Relaxed structures from a DFT study of Ir(CH2CHCHCH2) adsorbed on Ir(211)

They can include metastable forms and reference structures, such as a clean host or a free molecule. Learned potentials proposed many of the starting structures, and made any amorphous part.

A slab (C4H6Ir73), relaxed in rev-vdW-DF2 with the first 36 atoms held:
83
Lattice="10.5678 0 0 -2.1136 10.3543 0 0 0 25" pbc="T T F"
Ir 9.511 0.863 6
Ir 7.397 2.589 6
Ir 5.284 4.314 6
Ir 3.17 6.04 6
Ir 1.057 7.766 6
Ir -1.057 9.492 6
Ir 3.523 0 6.788
Ir 1.409 1.726 6.788
Ir -0.705 3.451 6.788
Ir 7.75 5.177 6.788
Ir 5.636 6.903 6.788
Ir 3.523 8.629 6.788
Ir 5.988 0.863 7.575
Ir 3.875 2.589 7.575
Ir 1.761 4.314 7.575
Ir -0.352 6.04 7.575
Ir 8.102 7.766 7.575
Ir 5.988 9.492 7.575
Ir 0 0 8.363
Ir 8.454 1.726 8.363
Ir 6.341 3.451 8.363
Ir 4.227 5.177 8.363
Ir 2.114 6.903 8.363
Ir 0 8.629 8.363
Ir 2.466 0.863 9.151
Ir 0.352 2.589 9.151
Ir 8.806 4.314 9.151
Ir 6.693 6.04 9.151
Ir 4.579 7.766 9.151
Ir 2.466 9.492 9.151
Ir 7.045 0 9.938
Ir 4.932 1.726 9.938
Ir 2.818 3.451 9.938
Ir 0.705 5.177 9.938
Ir -1.409 6.903 9.938
Ir 7.045 8.629 9.938
Ir 9.497 0.849 10.714
Ir 7.39 2.566 10.72
Ir 5.268 4.293 10.72
Ir 3.152 6.022 10.714
Ir 1.03 7.756 10.687
Ir -1.074 9.48 10.717
Ir 1.388 1.706 11.458
Ir 9.854 3.427 11.464
Ir 7.737 5.147 11.466
Ir 5.611 6.876 11.474
Ir 3.5 8.597 11.468
Ir 1.392 10.333 11.464
Ir 6.006 0.871 12.271
Ir 3.878 2.6 12.272
Ir 1.769 4.3 12.256
Ir -0.343 6.042 12.257
Ir 8.112 7.781 12.258
Ir 5.985 9.484 12.26
Ir 6.336 3.441 13.117
Ir 4.274 5.164 13.114
Ir 2.094 6.931 13.108
Ir 0 8.627 13.116
Ir 0.007 0.004 13.155
Ir 8.465 1.731 13.154
Ir 2.449 0.851 13.775
Ir 0.353 2.585 13.789
Ir 8.816 4.305 13.79
Ir 6.724 6.027 13.787
Ir 2.459 9.49 13.79
Ir 4.553 7.731 13.865
Ir 4.857 1.626 14.544
Ir 0.682 5.166 14.526
Ir 9.111 6.839 14.505
Ir 6.995 8.546 14.503
Ir 4.893 10.265 14.505
Ir 2.808 3.373 14.615
Ir 3.023 5.967 15.305
C 4.928 2.4 16.491
C 3.81 3.371 16.57
H 5.2 5.055 16.631
H 5.923 2.838 16.657
C 4.142 4.794 16.761
H 4.78 1.501 17.111
H 2.937 3.028 17.151
C 3.276 5.737 17.396
H 3.71 6.633 17.85
H 2.352 5.382 17.864

A slab (C4H6Ir73), relaxed in rev-vdW-DF2 with the first 36 atoms held:
83
Lattice="10.5678 0 0 -2.1136 10.3543 0 0 0 25" pbc="T T F"
Ir 9.511 0.863 6
Ir 7.397 2.589 6
Ir 5.284 4.314 6
Ir 3.17 6.04 6
Ir 1.057 7.766 6
Ir -1.057 9.492 6
Ir 3.523 0 6.788
Ir 1.409 1.726 6.788
Ir -0.705 3.451 6.788
Ir 7.75 5.177 6.788
Ir 5.636 6.903 6.788
Ir 3.523 8.629 6.788
Ir 5.988 0.863 7.575
Ir 3.875 2.589 7.575
Ir 1.761 4.314 7.575
Ir -0.352 6.04 7.575
Ir 8.102 7.766 7.575
Ir 5.988 9.492 7.575
Ir 0 0 8.363
Ir 8.454 1.726 8.363
Ir 6.341 3.451 8.363
Ir 4.227 5.177 8.363
Ir 2.114 6.903 8.363
Ir 0 8.629 8.363
Ir 2.466 0.863 9.151
Ir 0.352 2.589 9.151
Ir 8.806 4.314 9.151
Ir 6.693 6.04 9.151
Ir 4.579 7.766 9.151
Ir 2.466 9.492 9.151
Ir 7.045 0 9.938
Ir 4.932 1.726 9.938
Ir 2.818 3.451 9.938
Ir 0.705 5.177 9.938
Ir -1.409 6.903 9.938
Ir 7.045 8.629 9.938
Ir 9.492 0.852 10.717
Ir 7.386 2.576 10.714
Ir 5.275 4.291 10.722
Ir 3.153 6.019 10.725
Ir 1.038 7.746 10.707
Ir -1.079 9.479 10.694
Ir 1.393 1.708 11.468
Ir 9.852 3.434 11.458
Ir 7.742 5.152 11.461
Ir 5.625 6.875 11.467
Ir 3.499 8.601 11.473
Ir 1.392 10.331 11.467
Ir -0.341 6.035 12.247
Ir 5.985 0.871 12.262
Ir 3.867 2.609 12.294
Ir 1.771 4.318 12.285
Ir 8.117 7.766 12.259
Ir 5.995 9.503 12.257
Ir 4.228 5.18 13.115
Ir 2.154 6.891 13.112
Ir -0.032 8.668 13.094
Ir 8.45 10.353 13.126
Ir 8.463 1.734 13.153
Ir 6.352 3.465 13.157
Ir 2.456 0.841 13.782
Ir 0.344 2.564 13.775
Ir 8.812 4.307 13.782
Ir 6.706 6.035 13.788
Ir 4.613 7.755 13.795
Ir 2.437 9.448 13.863
Ir 4.896 1.619 14.497
Ir 9.148 6.883 14.524
Ir 7.006 8.561 14.505
Ir 4.879 10.274 14.501
Ir 2.805 3.376 14.585
Ir 0.66 5.105 14.599
Ir 1.013 7.639 15.268
C 2.55 4.519 16.527
H 3.385 5.229 16.523
C 2.844 3.133 16.717
C 1.212 5.106 16.68
C 1.121 6.552 17.037
H 2.048 2.462 17.054
H 3.843 2.866 17.073
H 0.469 4.439 17.141
H 2.056 6.962 17.468
H 0.257 6.795 17.673

A slab (C4H6Ir73), relaxed in rev-vdW-DF2 with the first 36 atoms held:
83
Lattice="10.5678 0 0 -2.1136 10.3543 0 0 0 25" pbc="T T F"
Ir 9.511 0.863 6
Ir 7.397 2.589 6
Ir 5.284 4.314 6
Ir 3.17 6.04 6
Ir 1.057 7.766 6
Ir -1.057 9.492 6
Ir 3.523 0 6.788
Ir 1.409 1.726 6.788
Ir -0.705 3.451 6.788
Ir 7.75 5.177 6.788
Ir 5.636 6.903 6.788
Ir 3.523 8.629 6.788
Ir 5.988 0.863 7.575
Ir 3.875 2.589 7.575
Ir 1.761 4.314 7.575
Ir -0.352 6.04 7.575
Ir 8.102 7.766 7.575
Ir 5.988 9.492 7.575
Ir 0 0 8.363
Ir 8.454 1.726 8.363
Ir 6.341 3.451 8.363
Ir 4.227 5.177 8.363
Ir 2.114 6.903 8.363
Ir 0 8.629 8.363
Ir 2.466 0.863 9.151
Ir 0.352 2.589 9.151
Ir 8.806 4.314 9.151
Ir 6.693 6.04 9.151
Ir 4.579 7.766 9.151
Ir 2.466 9.492 9.151
Ir 7.045 0 9.938
Ir 4.932 1.726 9.938
Ir 2.818 3.451 9.938
Ir 0.705 5.177 9.938
Ir -1.409 6.903 9.938
Ir 7.045 8.629 9.938
Ir 9.5 0.841 10.726
Ir 7.379 2.571 10.721
Ir 5.269 4.296 10.725
Ir 3.162 6.02 10.71
Ir 1.04 7.751 10.728
Ir -1.068 9.478 10.713
Ir 1.398 1.698 11.482
Ir 9.839 3.434 11.456
Ir 7.729 5.159 11.453
Ir 5.62 6.876 11.454
Ir 3.507 8.606 11.458
Ir 1.383 10.338 11.483
Ir 1.778 4.314 12.25
Ir 8.096 7.757 12.234
Ir 5.976 0.892 12.29
Ir 3.878 2.567 12.28
Ir -0.356 6.047 12.251
Ir 5.985 9.497 12.252
Ir 10.545 0.048 13.124
Ir 8.448 1.731 13.126
Ir 6.351 3.457 13.15
Ir 2.116 6.893 13.121
Ir 0.046 8.62 13.118
Ir 4.234 5.182 13.155
Ir 0.321 2.615 13.783
Ir 8.793 4.309 13.778
Ir 6.683 6.029 13.778
Ir 4.576 7.739 13.776
Ir 2.509 9.45 13.771
Ir 2.409 0.849 14.057
Ir 2.72 3.468 14.488
Ir 0.635 5.131 14.497
Ir 9.121 6.846 14.54
Ir 6.999 8.59 14.541
Ir 4.917 10.252 14.5
Ir 4.897 1.647 14.566
Ir -1.189 9.3 15.247
C 2.622 0.982 16.281
C 4.094 0.982 16.475
H 2.173 1.967 16.506
C 4.869 2.172 16.655
H 4.535 0.023 16.766
H 4.362 3.13 16.822
C -0.296 10.211 16.852
H 5.862 2.1 17.104
H 0.31 9.433 17.348
H 0.992 0.189 17.504

A slab (C4H6Ir73), relaxed in rev-vdW-DF2 with the first 36 atoms held:
83
Lattice="10.5678 0 0 -2.1136 10.3543 0 0 0 25" pbc="T T F"
Ir 9.511 0.863 6
Ir 7.397 2.589 6
Ir 5.284 4.314 6
Ir 3.17 6.04 6
Ir 1.057 7.766 6
Ir -1.057 9.492 6
Ir 3.523 0 6.788
Ir 1.409 1.726 6.788
Ir -0.705 3.451 6.788
Ir 7.75 5.177 6.788
Ir 5.636 6.903 6.788
Ir 3.523 8.629 6.788
Ir 5.988 0.863 7.575
Ir 3.875 2.589 7.575
Ir 1.761 4.314 7.575
Ir -0.352 6.04 7.575
Ir 8.102 7.766 7.575
Ir 5.988 9.492 7.575
Ir 0 0 8.363
Ir 8.454 1.726 8.363
Ir 6.341 3.451 8.363
Ir 4.227 5.177 8.363
Ir 2.114 6.903 8.363
Ir 0 8.629 8.363
Ir 2.466 0.863 9.151
Ir 0.352 2.589 9.151
Ir 8.806 4.314 9.151
Ir 6.693 6.04 9.151
Ir 4.579 7.766 9.151
Ir 2.466 9.492 9.151
Ir 7.045 0 9.938
Ir 4.932 1.726 9.938
Ir 2.818 3.451 9.938
Ir 0.705 5.177 9.938
Ir -1.409 6.903 9.938
Ir 7.045 8.629 9.938
Ir 9.496 0.842 10.732
Ir 7.379 2.574 10.718
Ir 5.278 4.302 10.712
Ir 3.16 6.02 10.716
Ir 1.048 7.741 10.692
Ir -1.069 9.468 10.718
Ir 1.388 1.695 11.472
Ir 9.839 3.436 11.458
Ir 7.73 5.162 11.462
Ir 5.618 6.88 11.458
Ir 3.505 8.604 11.462
Ir 1.381 10.329 11.465
Ir 8.087 7.774 12.25
Ir 5.991 0.868 12.265
Ir 3.87 2.598 12.252
Ir 1.769 4.325 12.258
Ir -0.359 6.06 12.26
Ir 6.001 9.488 12.275
Ir 10.546 0.028 13.123
Ir 8.455 1.728 13.132
Ir 2.106 6.906 13.12
Ir 0.017 8.622 13.149
Ir 6.341 3.465 13.156
Ir 4.223 5.182 13.151
Ir 2.448 0.84 13.847
Ir 0.33 2.618 13.788
Ir 8.792 4.306 13.782
Ir 6.686 6.038 13.784
Ir 4.561 7.753 13.774
Ir 2.462 9.475 13.785
Ir 4.867 1.656 14.499
Ir 2.748 3.385 14.501
Ir 0.64 5.118 14.503
Ir 9.141 6.87 14.521
Ir 4.841 10.305 14.494
Ir 6.953 8.571 14.612
Ir -1.1 9.413 15.328
C 6.674 8.819 16.706
H 10.11 0.901 16.867
H 5.997 9.666 16.908
H 2.063 1.112 16.983
C 0.173 0.034 17.086
C 1.595 0.134 17.098
H 6.25 7.886 17.097
C 8.065 9.078 17.096
H 8.612 8.275 17.605
H 0.072 9.751 17.656

A slab (C4H6Ir73), relaxed in rev-vdW-DF2 with the first 36 atoms held:
83
Lattice="10.5678 0 0 -2.1136 10.3543 0 0 0 25" pbc="T T F"
Ir 9.511 0.863 6
Ir 7.397 2.589 6
Ir 5.284 4.314 6
Ir 3.17 6.04 6
Ir 1.057 7.766 6
Ir -1.057 9.492 6
Ir 3.523 0 6.788
Ir 1.409 1.726 6.788
Ir -0.705 3.451 6.788
Ir 7.75 5.177 6.788
Ir 5.636 6.903 6.788
Ir 3.523 8.629 6.788
Ir 5.988 0.863 7.575
Ir 3.875 2.589 7.575
Ir 1.761 4.314 7.575
Ir -0.352 6.04 7.575
Ir 8.102 7.766 7.575
Ir 5.988 9.492 7.575
Ir 0 0 8.363
Ir 8.454 1.726 8.363
Ir 6.341 3.451 8.363
Ir 4.227 5.177 8.363
Ir 2.114 6.903 8.363
Ir 0 8.629 8.363
Ir 2.466 0.863 9.151
Ir 0.352 2.589 9.151
Ir 8.806 4.314 9.151
Ir 6.693 6.04 9.151
Ir 4.579 7.766 9.151
Ir 2.466 9.492 9.151
Ir 7.045 0 9.938
Ir 4.932 1.726 9.938
Ir 2.818 3.451 9.938
Ir 0.705 5.177 9.938
Ir -1.409 6.903 9.938
Ir 7.045 8.629 9.938
Ir 9.494 0.842 10.723
Ir 7.382 2.573 10.713
Ir 5.277 4.303 10.71
Ir 3.162 6.02 10.714
Ir 1.042 7.742 10.698
Ir -1.073 9.468 10.717
Ir 1.392 1.7 11.467
Ir 9.841 3.43 11.459
Ir 7.73 5.159 11.46
Ir 5.623 6.882 11.458
Ir 3.507 8.603 11.46
Ir 1.384 10.333 11.464
Ir 3.875 2.599 12.247
Ir 5.992 0.873 12.256
Ir 1.775 4.321 12.257
Ir -0.36 6.051 12.256
Ir 8.078 7.775 12.275
Ir 6.004 9.482 12.284
Ir 10.553 0.034 13.119
Ir 8.46 1.713 13.127
Ir 6.344 3.453 13.148
Ir 2.11 6.897 13.12
Ir 0.049 8.614 13.125
Ir 4.231 5.179 13.156
Ir 0.337 2.612 13.788
Ir 8.794 4.301 13.781
Ir 6.687 6.007 13.774
Ir 4.552 7.751 13.764
Ir 2.469 9.48 13.783
Ir 2.456 0.846 13.86
Ir 4.877 1.653 14.497
Ir 2.751 3.384 14.501
Ir 0.643 5.116 14.5
Ir 9.155 6.848 14.526
Ir 4.842 10.307 14.495
Ir 6.939 8.565 14.679
Ir -1.119 9.397 15.244
C 6.383 7.951 16.701
H 5.304 8.033 16.841
H 6.806 6.971 16.941
C 7.195 9.107 16.853
H 6.718 10.088 16.962
H 0.582 0.833 17.197
C 8.622 9.027 17.174
C -1.095 10.182 17.207
H -1.585 8.078 17.587
H -0.12 10.113 17.696
